Relaxed surfaces of Sc2ZnGa5 (P4/mmm)

Miller indices refer to the conventional cell with roughly a = 4.0 Å, c = 8.1 Å. A slab's termination, or an adsorbate's site, needn't be the most stable one. Unless it was free, the lattice is the bulk crystal's, which may come from another functional.

A (112) slab (25 Ga, 10 Sc and 5 Zn atoms), relaxed in r2SCAN:
40
Lattice="5.7402 0 0 0 9.9014 0 0 0 24.3038" pbc="T T F"
Ga 1.411 0.776 7.285
Ga 4.329 0.776 7.285
Ga 2.87 3.279 7.27
Ga 1.463 5.746 7.285
Ga 4.277 5.746 7.285
Zn 0 8.311 7.366
Sc 0 3.272 7.544
Sc 2.87 8.229 7.501
Sc 0 6.595 9.748
Ga 0 1.569 9.757
Ga 1.482 4.149 9.772
Ga 4.258 4.149 9.772
Zn 2.87 6.55 9.773
Ga 1.432 9.062 9.757
Ga 4.308 9.062 9.757
Sc 2.87 1.645 9.868
Ga 1.428 7.353 12.104
Ga 4.312 7.353 12.104
Ga 1.428 2.467 12.2
Ga 4.312 2.467 12.2
Zn 0 4.91 12.152
Sc 2.87 4.91 12.152
Sc 0 9.861 12.152
Ga 2.87 9.861 12.152
Sc 2.87 8.175 14.436
Ga 1.432 0.757 14.547
Ga 4.308 0.757 14.547
Zn 2.87 3.27 14.53
Ga 1.482 5.67 14.531
Ga 4.258 5.67 14.531
Ga 0 8.251 14.547
Sc 0 3.224 14.556
Sc 2.87 1.591 16.803
Sc 0 6.547 16.76
Zn 0 1.509 16.937
Ga 1.463 4.074 17.018
Ga 4.277 4.074 17.018
Ga 2.87 6.54 17.033
Ga 1.411 9.044 17.018
Ga 4.329 9.044 17.018

A (312) slab (45 Ga, 18 Sc and 9 Zn atoms), relaxed in r2SCAN:
72
Lattice="9.9014 0 0 3.2459 10.9751 0 0 0 24.7108" pbc="T T F"
Ga 7.598 0.74 7.51
Sc 8.13 3.547 7.49
Ga 9.2 6.209 7.533
Sc 9.78 9.027 7.547
Ga 2.427 0.884 7.62
Ga 3.143 3.388 7.592
Ga 4.057 6.464 7.558
Zn 4.801 8.948 7.608
Ga 5.574 4.326 8.181
Ga 7.236 9.782 8.313
Zn 9.918 1.535 8.47
Ga 10.693 4.201 8.481
Ga 11.565 7.025 8.476
Ga 12.333 9.739 8.525
Sc 5.024 1.506 8.629
Sc 6.634 6.981 8.561
Ga 7.457 2.292 9.883
Sc 3.256 5.013 9.931
Zn 8.236 4.995 9.888
Ga 9.021 7.726 9.913
Sc 4.864 10.491 9.928
Ga 9.867 10.493 9.91
Ga 2.485 2.226 9.997
Ga 4.152 7.734 9.989
Ga 9.063 0.284 11.043
Ga 5.815 5.741 11.048
Ga 10.654 5.751 11.032
Zn 6.607 8.507 11.047
Ga 4.123 0.218 11.085
Ga 4.996 3.031 11.059
Sc 9.898 3.001 11.143
Sc 11.515 8.495 11.171
Ga 7.461 3.77 12.338
Zn 1.664 1.009 12.355
Sc 6.615 1.009 12.355
Ga 2.449 3.744 12.356
Ga 3.287 6.497 12.355
Sc 8.238 6.497 12.355
Ga 4.124 9.249 12.355
Ga 9.014 9.223 12.373
Sc 4.961 4.498 13.54
Ga 9.107 1.8 13.626
Sc 6.577 9.992 13.567
Ga 4.166 1.734 13.668
Zn 9.868 4.486 13.664
Ga 5.821 7.242 13.679
Ga 10.66 7.252 13.663
Ga 11.479 9.962 13.652
Ga 2.422 5.259 14.722
Ga 4.089 10.767 14.714
Sc 1.71 2.502 14.783
Ga 6.608 2.5 14.801
Ga 7.454 5.267 14.798
Sc 3.318 7.98 14.779
Zn 8.239 7.998 14.822
Ga 9.018 10.701 14.828
Sc 8.205 0.512 16.082
Zn 3.311 0.483 16.241
Ga 4.142 3.254 16.186
Ga 4.91 5.968 16.235
Sc 9.841 6.012 16.15
Ga 5.782 8.792 16.23
Ga 9.239 3.211 16.397
Ga 10.901 8.667 16.53
Ga 0.901 1.134 17.09
Zn 1.773 4.045 17.103
Ga 3.431 9.605 17.119
Ga 5.631 1.278 17.201
Sc 6.695 3.966 17.164
Ga 2.517 6.529 17.153
Ga 7.275 6.784 17.178
Sc 8.345 9.446 17.221

A (114) slab (35 Ga, 14 Sc and 7 Zn atoms), relaxed in r2SCAN:
56
Lattice="5.7402 0 0 0 14.0316 0 0 0 26.3816" pbc="T T F"
Ga 1.303 2.387 7.613
Ga 4.437 2.387 7.613
Zn 2.87 4.695 8.177
Ga 2.87 11.921 8.234
Sc 0 4.716 8.327
Sc 0 11.641 8.359
Ga 1.526 7.008 8.831
Ga 4.214 7.008 8.831
Ga 1.39 0.026 8.886
Ga 4.35 0.026 8.886
Ga 0 9.147 9.59
Sc 2.87 9.4 9.767
Sc 2.87 2.323 9.907
Zn 0 2.361 10.042
Ga 1.471 4.673 10.691
Ga 4.269 4.673 10.691
Ga 1.439 11.682 10.746
Ga 4.301 11.682 10.746
Ga 2.87 6.996 11.422
Zn 2.87 13.933 11.411
Sc 0 6.937 11.558
Sc 0 13.985 11.592
Ga 1.415 9.323 12.29
Ga 4.325 9.323 12.29
Ga 1.461 2.24 12.365
Ga 4.279 2.24 12.365
Ga 0 4.61 13.191
Sc 2.87 4.61 13.191
Zn 0 11.626 13.191
Sc 2.87 11.626 13.191
Ga 1.461 6.98 14.017
Ga 4.279 6.98 14.017
Ga 1.415 13.928 14.091
Ga 4.325 13.928 14.091
Sc 0 2.282 14.824
Sc 0 9.266 14.79
Ga 2.87 2.223 14.959
Zn 2.87 9.318 14.971
Ga 1.439 11.57 15.636
Ga 4.301 11.57 15.636
Ga 1.471 4.546 15.691
Ga 4.269 4.546 15.691
Zn 0 6.859 16.339
Sc 2.87 6.897 16.474
Sc 2.87 13.851 16.615
Ga 0 0.073 16.792
Ga 1.39 9.194 17.496
Ga 4.35 9.194 17.496
Ga 1.526 2.212 17.551
Ga 4.214 2.212 17.551
Sc 0 11.61 18.023
Sc 0 4.504 18.054
Ga 2.87 11.33 18.148
Zn 2.87 4.525 18.205
Ga 1.303 6.833 18.769
Ga 4.437 6.833 18.769

A (223) slab (45 Ga, 18 Sc and 9 Zn atoms), relaxed in r2SCAN with the first 28 atoms held:
72
Lattice="5.7402 0 0 2.8701 18.2891 0 0 0 25.9982" pbc="T T F"
Ga 4.305 13.169 10.952
Ga 7.175 13.169 10.952
Ga 2.87 10.677 11.248
Sc 5.74 10.677 11.248
Ga 1.435 8.184 11.545
Ga 4.305 8.184 11.545
Sc 2.87 5.767 11.881
Zn 5.74 5.767 11.881
Ga 1.435 3.349 12.218
Ga 4.305 3.349 12.218
Ga 2.87 0.856 12.514
Sc 5.74 0.856 12.514
Ga 4.305 16.653 12.811
Ga 7.175 16.653 12.811
Zn 2.87 14.236 13.147
Sc 5.74 14.236 13.147
Ga 4.305 11.818 13.484
Ga 7.175 11.818 13.484
Sc 2.87 9.325 13.78
Ga 5.74 9.325 13.78
Ga 1.435 6.833 14.077
Ga 4.305 6.833 14.077
Zn 2.87 4.415 14.413
Sc 5.74 4.415 14.413
Ga 1.435 1.998 14.75
Ga 4.305 1.998 14.75
Ga 2.87 17.794 15.046
Sc 5.74 17.794 15.046
Ga 2.868 3.299 7.294
Sc 5.739 3.496 7.528
Ga 1.382 1.014 7.644
Ga 4.355 1.014 7.645
Zn 2.869 16.985 7.953
Sc 5.739 16.935 8.134
Ga 4.32 14.46 8.229
Ga 7.155 14.46 8.229
Ga 5.74 12.022 8.531
Sc 2.869 12.046 8.808
Ga 4.255 9.532 8.87
Ga 7.223 9.533 8.867
Zn 2.871 7.22 9.29
Sc 5.741 7.137 9.356
Ga 1.516 4.765 9.496
Ga 4.238 4.758 9.513
Ga 5.741 2.166 9.973
Sc 2.871 2.224 10.073
Ga 4.299 18.038 10.263
Ga 7.185 18.04 10.258
Zn 5.739 15.541 10.577
Sc 2.869 15.596 10.582
Ga 4.362 15.289 15.412
Ga 7.115 15.288 15.416
Sc 2.87 12.887 15.709
Zn 5.741 12.904 15.683
Ga 4.289 10.453 15.983
Ga 7.188 10.455 15.98
Sc 5.742 7.968 16.282
Ga 1.448 5.48 16.718
Ga 4.296 5.48 16.722
Ga 2.873 7.78 16.803
Sc 2.871 3.039 16.895
Zn 5.741 3.02 17.057
Ga 1.386 0.687 17.417
Ga 4.354 0.686 17.415
Sc 2.87 16.46 17.498
Ga 5.74 16.469 17.807
Sc 5.741 11.611 18.145
Ga 4.309 14.052 18.077
Ga 7.17 14.054 18.076
Ga 1.471 9.332 18.445
Ga 4.274 9.33 18.447
Zn 2.872 11.598 18.382

A (113) slab (60 Ga, 24 Sc and 12 Zn atoms), relaxed in r2SCAN:
96
Lattice="5.7402 0 0 0 23.5988 0 0 0 26.6744" pbc="T T F"
Ga 2.87 3 7.403
Sc 0 2.786 7.583
Ga 1.448 5.259 7.851
Ga 4.292 5.259 7.851
Ga 1.288 17.046 8.101
Ga 4.452 17.046 8.101
Zn 0 7.709 8.332
Zn 2.87 19.459 8.346
Sc 2.87 7.638 8.513
Sc 0 19.474 8.475
Ga 1.393 10.056 8.693
Ga 4.347 10.056 8.693
Ga 1.519 21.822 8.683
Ga 4.221 21.822 8.683
Ga 0 0.47 9.134
Sc 2.87 0.723 9.31
Ga 2.87 12.541 9.298
Sc 0 12.434 9.508
Ga 1.403 14.889 9.667
Ga 4.337 14.889 9.667
Ga 1.473 3.172 9.92
Ga 4.268 3.172 9.92
Sc 2.87 17.317 10.349
Zn 2.87 5.491 10.374
Sc 0 5.577 10.41
Zn 0 17.412 10.526
Ga 1.479 19.789 10.819
Ga 4.261 19.789 10.819
Ga 1.439 7.969 10.876
Ga 4.301 7.969 10.876
Ga 0 10.294 11.29
Ga 2.87 22.2 11.294
Sc 2.87 10.378 11.437
Sc 0 22.166 11.373
Ga 1.402 1.045 11.783
Ga 4.338 1.045 11.783
Ga 1.431 12.79 11.91
Ga 4.309 12.79 11.91
Zn 2.87 15.112 12.16
Sc 0 15.19 12.338
Sc 2.87 3.431 12.42
Zn 0 3.477 12.38
Ga 1.432 5.849 12.843
Ga 4.308 5.849 12.843
Ga 1.471 17.584 12.805
Ga 4.269 17.584 12.805
Ga 0 20.052 13.292
Sc 2.87 20.065 13.314
Sc 0 8.283 13.36
Ga 2.87 8.296 13.382
Ga 1.438 22.499 13.831
Ga 4.302 22.499 13.831
Ga 1.399 10.765 13.869
Ga 4.342 10.765 13.869
Sc 0 1.318 14.255
Zn 2.87 1.272 14.295
Sc 2.87 13.158 14.336
Zn 0 13.237 14.514
Ga 1.439 15.558 14.764
Ga 4.301 15.558 14.764
Ga 1.468 3.704 14.891
Ga 4.272 3.704 14.891
Sc 0 17.97 15.237
Sc 2.87 6.182 15.301
Ga 0 6.148 15.381
Ga 2.87 18.054 15.385
Ga 1.431 20.379 15.799
Ga 4.309 20.379 15.799
Ga 1.391 8.56 15.855
Ga 4.349 8.56 15.855
Zn 2.87 10.936 16.148
Sc 0 11.032 16.326
Sc 2.87 22.771 16.264
Zn 0 22.857 16.301
Ga 1.398 1.577 16.754
Ga 4.343 1.577 16.754
Ga 1.467 13.459 17.008
Ga 4.273 13.459 17.008
Sc 2.87 15.914 17.167
Sc 0 4.026 17.365
Ga 0 15.807 17.376
Ga 2.87 4.28 17.54
Ga 1.351 6.526 17.991
Ga 4.389 6.526 17.991
Ga 1.477 18.293 17.981
Ga 4.263 18.293 17.981
Sc 2.87 8.874 18.2
Sc 0 20.711 18.162
Zn 0 8.889 18.329
Zn 2.87 20.639 18.343
Ga 1.582 11.302 18.573
Ga 4.159 11.302 18.573
Ga 1.422 23.09 18.823
Ga 4.318 23.09 18.823
Sc 2.87 1.964 19.092
Ga 0 1.749 19.271

A (214) slab (40 Ga, 16 Sc and 8 Zn atoms), relaxed in r2SCAN with the first 24 atoms held:
64
Lattice="9.076 0 0 3.6304 10.8539 0 0 0 25.0765" pbc="T T F"
Ga 5.446 2.783 10.823
Ga 4.538 0.037 10.852
Zn 6.353 5.464 10.852
Ga 7.261 8.146 10.88
Sc 7.261 0.644 11.526
Ga 8.168 3.39 11.498
Sc 9.076 6.071 11.526
Ga 9.984 8.753 11.555
Ga 0.908 1.252 12.201
Ga 1.815 3.997 12.172
Zn 2.723 6.679 12.201
Ga 3.63 9.36 12.229
Ga 4.538 4.604 12.847
Sc 3.63 1.859 12.876
Sc 5.446 7.286 12.876
Ga 6.353 9.967 12.904
Ga 7.261 5.211 13.522
Ga 6.353 2.466 13.55
Zn 8.168 7.893 13.55
Ga 9.076 10.575 13.579
Sc 9.076 3.073 14.225
Ga 9.984 5.818 14.196
Sc 10.891 8.5 14.225
Ga 8.168 0.328 14.253
Ga 3.043 5.017 7.286
Ga 4.787 10.469 7.324
Sc 1.834 2.397 7.491
Sc 3.676 7.832 7.557
Ga 3.692 0.348 8.039
Ga 6.412 8.402 8.05
Zn 4.547 2.926 8.129
Ga 5.523 5.771 8.088
Ga 6.29 0.957 8.612
Ga 8.132 6.333 8.679
Sc 7.251 3.627 8.844
Sc 9.076 9.054 8.9
Ga 10.813 6.83 9.279
Ga 11.778 9.793 9.287
Ga 9.051 1.534 9.359
Zn 9.972 4.255 9.396
Ga 2.738 2.132 10.131
Sc 3.629 4.845 10.227
Ga 4.598 7.524 10.179
Sc 5.43 10.277 10.271
Ga 1.82 0.978 14.897
Ga 2.721 3.634 14.892
Ga 3.649 6.454 14.861
Zn 4.532 9.107 14.878
Sc 5.471 4.294 15.539
Sc 7.262 9.742 15.586
Ga 6.427 7.005 15.965
Ga 4.692 1.528 16.183
Ga 9.053 7.636 16.339
Zn 9.974 10.33 16.321
Ga 7.246 2.174 16.355
Ga 8.155 4.886 16.415
Sc 10.869 5.517 16.812
Sc 9.069 0.114 16.875
Ga 11.771 8.274 17.135
Ga 9.938 2.802 17.224
Ga 5.289 8.892 17.449
Zn 2.588 0.775 17.494
Ga 3.476 3.452 17.481
Ga 4.381 6.2 17.459

A (212) slab (35 Ga, 14 Sc and 7 Zn atoms), relaxed in r2SCAN with the first 24 atoms held:
56
Lattice="9.0313 0 0 -1.8242 8.8908 0 0 0 25.6947" pbc="T T F"
Zn 6.295 0.365 10.778
Ga 8.059 2.58 10.761
Ga 0.867 4.81 10.778
Ga 2.707 7.041 10.796
Ga 3.619 0.743 11.623
Sc 5.383 2.957 11.606
Ga 7.146 5.172 11.588
Sc -0.045 7.403 11.606
Ga 0.867 1.104 12.434
Zn 4.471 5.55 12.434
Ga 6.234 7.765 12.416
Ga 2.707 3.335 12.451
Ga 7.146 1.466 13.244
Sc -0.045 3.697 13.261
Ga 1.795 5.927 13.279
Sc 3.559 8.142 13.261
Zn 4.471 1.844 14.089
Ga 6.234 4.059 14.071
Ga -0.957 6.289 14.089
Ga 0.883 8.52 14.106
Ga 1.795 2.221 14.934
Sc 3.559 4.436 14.917
Ga 5.322 6.651 14.899
Sc 7.162 8.882 14.917
Ga 0.791 0.987 7.561
Ga 2.714 3.424 7.591
Ga 4.409 5.496 7.583
Zn 6.345 7.8 7.571
Ga -0.124 3.715 8.136
Ga 3.493 8.209 8.203
Sc 7.212 1.446 8.339
Sc 1.756 5.916 8.397
Ga 4.515 1.902 8.89
Zn 6.291 4.082 8.883
Ga 0.843 8.517 8.897
Ga -0.947 6.274 8.952
Sc 5.391 6.671 9.924
Ga 8.979 0.006 10.035
Sc 1.794 2.203 9.979
Ga 3.605 4.455 10.034
Ga 6.246 0.312 15.738
Ga 8.126 2.602 15.753
Ga 0.858 4.83 15.771
Zn 2.663 7.036 15.763
Sc 3.591 0.703 16.639
Sc 7.185 5.162 16.582
Ga 5.242 3.04 16.799
Ga -0.144 7.484 16.784
Zn 2.606 3.339 17.449
Ga 0.895 1.153 17.518
Ga 4.434 5.567 17.501
Ga 6.241 7.739 17.506
Sc 7.143 1.494 18.097
Sc 1.691 5.972 18.168
Ga 3.687 8.015 18.244
Ga 0.112 3.572 18.28

A (223) slab (45 Ga, 18 Sc and 9 Zn atoms), relaxed in r2SCAN with the first 28 atoms held:
72
Lattice="5.7402 0 0 2.8701 18.2891 0 0 0 25.9579" pbc="T T F"
Ga 4.305 9.535 10.912
Ga 7.175 9.535 10.912
Zn 2.87 7.118 11.248
Sc 5.74 7.118 11.248
Ga 1.435 4.7 11.585
Ga 4.305 4.7 11.585
Sc 2.87 2.208 11.881
Ga 5.74 2.208 11.881
Ga 4.305 18.004 12.178
Ga 7.175 18.004 12.178
Sc 2.87 15.587 12.514
Zn 5.74 15.587 12.514
Ga 4.305 13.169 12.851
Ga 7.175 13.169 12.851
Ga 2.87 10.677 13.147
Sc 5.74 10.677 13.147
Ga 1.435 8.184 13.444
Ga 4.305 8.184 13.444
Sc 2.87 5.767 13.78
Zn 5.74 5.767 13.78
Ga 1.435 3.349 14.117
Ga 4.305 3.349 14.117
Ga 2.87 0.856 14.413
Sc 5.74 0.856 14.413
Ga 4.305 16.653 14.71
Ga 7.175 16.653 14.71
Zn 2.87 14.236 15.046
Sc 5.74 14.236 15.046
Zn 5.736 17.895 7.31
Sc 2.867 18.209 7.512
Ga 4.242 15.726 7.61
Ga 7.231 15.726 7.609
Ga 2.866 13.326 7.887
Ga 4.343 10.837 8.212
Ga 7.133 10.836 8.204
Sc 5.737 13.358 8.192
Zn 5.741 8.506 8.614
Sc 2.87 8.469 8.765
Ga 1.457 5.998 8.888
Ga 4.287 6 8.884
Ga 2.87 3.631 9.197
Sc 5.742 3.573 9.415
Ga 1.491 1.163 9.491
Ga 4.264 1.157 9.511
Zn 2.87 16.911 9.969
Sc 5.74 16.956 9.996
Ga 4.265 14.517 10.282
Ga 7.217 14.518 10.278
Ga 5.739 11.942 10.582
Sc 2.869 12.024 10.65
Ga 4.324 11.785 15.406
Ga 7.155 11.785 15.407
Sc 2.872 9.329 15.657
Ga 5.741 9.363 15.682
Ga 1.474 6.845 15.973
Ga 4.267 6.844 15.973
Sc 5.741 4.398 16.326
Ga 1.456 1.941 16.719
Ga 4.284 1.942 16.716
Sc 5.741 17.77 16.849
Zn 2.872 4.088 17.118
Ga 2.871 17.799 17.161
Ga 4.284 15.378 17.387
Ga 7.197 15.378 17.389
Sc 2.87 12.915 17.522
Zn 5.74 12.903 17.682
Sc 5.741 8.091 18.122
Ga 4.324 10.572 18.081
Ga 7.152 10.573 18.074
Ga 1.44 5.765 18.433
Ga 4.302 5.765 18.434
Ga 2.872 8.057 18.447

A (113) slab (30 Ga, 12 Sc and 6 Zn atoms), relaxed in r2SCAN with the first 20 atoms held:
48
Lattice="5.7402 0 0 2.8701 11.7994 0 0 0 26.1527" pbc="T T F"
Ga 2.87 8.274 10.853
Sc 5.74 8.274 10.853
Ga 4.305 10.73 11.375
Ga 7.175 10.73 11.375
Zn 2.87 1.328 11.834
Sc 5.74 1.328 11.834
Ga 1.435 3.725 12.294
Ga 4.305 3.725 12.294
Sc 2.87 6.18 12.815
Ga 5.74 6.18 12.815
Ga 4.305 8.636 13.337
Ga 7.175 8.636 13.337
Zn 2.87 11.033 13.797
Sc 5.74 11.033 13.797
Ga 1.435 1.63 14.256
Ga 4.305 1.63 14.256
Ga 2.87 4.086 14.778
Sc 5.74 4.086 14.778
Ga 4.305 6.541 15.3
Ga 7.175 6.541 15.3
Ga 1.301 3.182 7.591
Ga 4.439 3.182 7.591
Zn 2.87 5.611 7.874
Sc 5.74 5.612 7.974
Ga 4.242 7.989 8.172
Ga 7.238 7.989 8.172
Ga 5.74 10.47 8.771
Sc 2.87 10.365 8.989
Ga 1.414 1.005 9.171
Ga 4.326 1.005 9.171
Sc 2.87 3.426 9.859
Zn 5.74 3.512 9.992
Ga 1.469 5.889 10.33
Ga 4.271 5.889 10.33
Sc 2.87 8.928 15.763
Zn 5.74 8.974 15.792
Ga 4.343 11.326 16.256
Ga 7.137 11.326 16.256
Sc 2.87 1.989 16.767
Ga 5.74 2.194 16.989
Ga 1.503 4.488 17.426
Ga 4.238 4.488 17.426
Sc 5.74 6.863 17.661
Zn 2.87 6.81 17.874
Ga 4.31 9.246 18.328
Ga 7.17 9.246 18.328
Sc 2.87 11.724 18.586
Ga 5.74 11.505 18.771

A (213) slab (70 Ga, 28 Sc and 14 Zn atoms), relaxed in r2SCAN:
112
Lattice="9.9014 0 0 3.3278 17.8444 0 0 0 25.4318" pbc="T T F"
Ga 10.426 7.731 7.496
Sc 6.577 0.566 7.62
Ga 12.343 16.985 7.682
Ga 7.588 16.868 7.813
Ga 5.772 7.999 7.862
Ga 8.18 6.788 8.14
Sc 3.232 6.945 8.172
Ga 9.938 15.619 8.154
Sc 5.024 15.772 8.18
Zn 1.866 9.76 8.264
Ga 5.771 5.443 8.439
Ga 7.478 14.275 8.437
Ga 12.403 14.441 8.438
Ga 10.816 5.29 8.453
Ga 2.864 11.957 8.703
Zn 5.172 12.932 8.835
Ga 5.644 2.834 8.897
Zn 3.271 4.041 8.905
Sc 8.259 4.01 9.032
Sc 10.007 12.854 8.995
Ga 0.937 2.672 9.159
Ga 7.421 11.514 9.197
Sc 4.845 10.105 9.539
Ga 9.611 10.087 9.528
Sc 3.378 1.214 9.552
Ga 8.415 1.247 9.573
Ga 7.385 8.747 9.892
Ga 4.181 17.761 9.912
Ga 9.097 17.624 10.117
Ga 2.631 8.562 10.299
Zn 5.002 7.33 10.433
Zn 6.676 16.295 10.417
Sc 9.911 7.378 10.57
Sc 11.589 16.331 10.588
Ga 2.518 5.916 10.787
Ga 7.405 6.048 10.784
Ga 4.21 14.932 10.757
Ga 9.09 14.917 10.803
Ga 11.682 13.524 11.131
Sc 5.023 4.583 11.232
Ga 10.004 4.594 11.212
Sc 6.667 13.538 11.25
Ga 2.524 3.209 11.524
Ga 4.176 12.161 11.47
Ga 7.427 3.184 11.577
Ga 9.092 12.125 11.564
Sc 11.582 10.756 11.848
Zn 4.964 1.837 11.933
Zn 6.607 10.761 11.863
Sc 9.928 1.831 11.989
Ga 2.537 0.467 12.227
Ga 4.243 9.412 12.279
Ga 7.442 0.475 12.379
Ga 9.084 9.418 12.355
Ga 1.705 7.991 12.716
Sc 6.656 7.991 12.716
Ga 3.369 16.913 12.716
Sc 8.319 16.913 12.716
Ga 4.227 6.564 13.076
Ga 5.869 15.507 13.053
Ga 9.068 6.571 13.153
Ga 10.774 15.516 13.205
Sc 3.383 14.151 13.443
Zn 8.347 14.145 13.499
Sc 1.729 5.227 13.584
Zn 6.704 5.222 13.568
Ga 4.219 3.858 13.867
Ga 5.884 12.798 13.855
Ga 10.787 12.774 13.908
Ga 9.135 3.822 13.962
Sc 6.644 2.445 14.181
Ga 3.307 11.389 14.22
Sc 8.288 11.4 14.2
Ga 1.629 2.459 14.301
Ga 4.221 1.066 14.629
Ga 5.906 9.934 14.648
Ga 10.793 10.066 14.644
Ga 9.102 1.051 14.675
Sc 5.05 17.496 14.843
Sc 3.4 8.605 14.862
Zn 8.309 8.653 14.999
Zn 9.963 17.532 15.015
Ga 10.68 7.421 15.133
Ga 7.542 16.203 15.315
Ga 5.926 7.236 15.54
Ga 12.458 16.065 15.52
Ga 3.7 5.896 15.904
Sc 8.466 5.878 15.893
Ga 4.896 14.736 15.859
Sc 9.933 14.769 15.88
Ga 5.89 4.469 16.235
Ga 12.374 13.311 16.273
Sc 3.304 3.129 16.437
Sc 5.052 11.972 16.4
Zn 10.04 11.941 16.527
Ga 7.667 13.149 16.535
Zn 8.139 3.051 16.596
Ga 10.447 4.026 16.729
Ga 0.908 1.541 16.994
Ga 5.833 1.708 16.995
Ga 7.54 10.539 16.993
Ga 2.495 10.693 16.979
Zn 1.544 6.222 17.168
Sc 8.287 0.211 17.252
Ga 3.373 0.363 17.277
Sc 10.079 9.038 17.259
Ga 5.131 9.195 17.292
Ga 7.539 7.983 17.57
Ga 9.051 16.959 17.619
Ga 4.296 16.842 17.75
Sc 6.734 15.416 17.812
Ga 2.885 8.252 17.936

A (213) slab (35 Ga, 14 Sc and 7 Zn atoms), relaxed in r2SCAN with the first 21 atoms held:
56
Lattice="9.076 0 0 -1.8152 9.7336 0 0 0 25.0795" pbc="T T F"
Ga 2.723 1.41 10.811
Ga 1.815 6.206 10.859
Sc 3.63 4.062 11.211
Ga 2.723 8.929 11.211
Ga 5.446 1.918 11.564
Ga 4.538 6.714 11.611
Zn 6.353 4.57 11.964
Sc 5.446 9.437 11.964
Ga 8.168 2.426 12.316
Ga 7.261 7.222 12.364
Ga 0.908 0.211 12.716
Sc 0 5.078 12.716
Ga 1.815 2.934 13.068
Ga 0.908 7.73 13.116
Sc 3.63 0.719 13.468
Zn 2.723 5.585 13.468
Ga 4.538 3.441 13.82
Ga 3.63 8.237 13.868
Ga 6.353 1.226 14.22
Sc 5.446 6.093 14.22
Ga 7.261 3.949 14.573
Ga -0.281 8.888 7.307
Sc 7.346 6.476 7.61
Ga 0.117 4.307 7.787
Ga 1.032 6.812 8.142
Zn 6.507 9.563 8.135
Sc 1.645 1.953 8.192
Ga 2.696 4.65 8.43
Ga 1.829 9.659 8.487
Zn 4.454 2.529 8.874
Ga 6.083 0.521 8.999
Ga 5.347 5.078 9.003
Sc 3.677 7.423 8.993
Sc 7.281 3.019 9.575
Ga 6.324 7.699 9.85
Ga -0.826 5.674 10.077
Ga 0.069 0.988 10.243
Zn 0.917 3.6 10.386
Sc -0.035 8.412 10.484
Ga 6.337 8.783 14.661
Sc 0.009 1.754 14.846
Zn -0.919 6.616 14.957
Ga 0.925 4.42 15.505
Ga 0.063 9.315 15.485
Sc 1.785 7.122 15.766
Ga 2.706 2.267 15.947
Ga 3.606 4.908 16.231
Ga 4.589 0 16.302
Sc 5.464 2.725 16.374
Zn 4.499 7.633 16.59
Ga 7.212 0.488 17.013
Ga 6.32 5.409 17.018
Ga 8.124 3.281 17.134
Sc 7.338 8.113 17.233
Ga -0.158 5.865 17.496
Ga 0.795 1.086 17.596
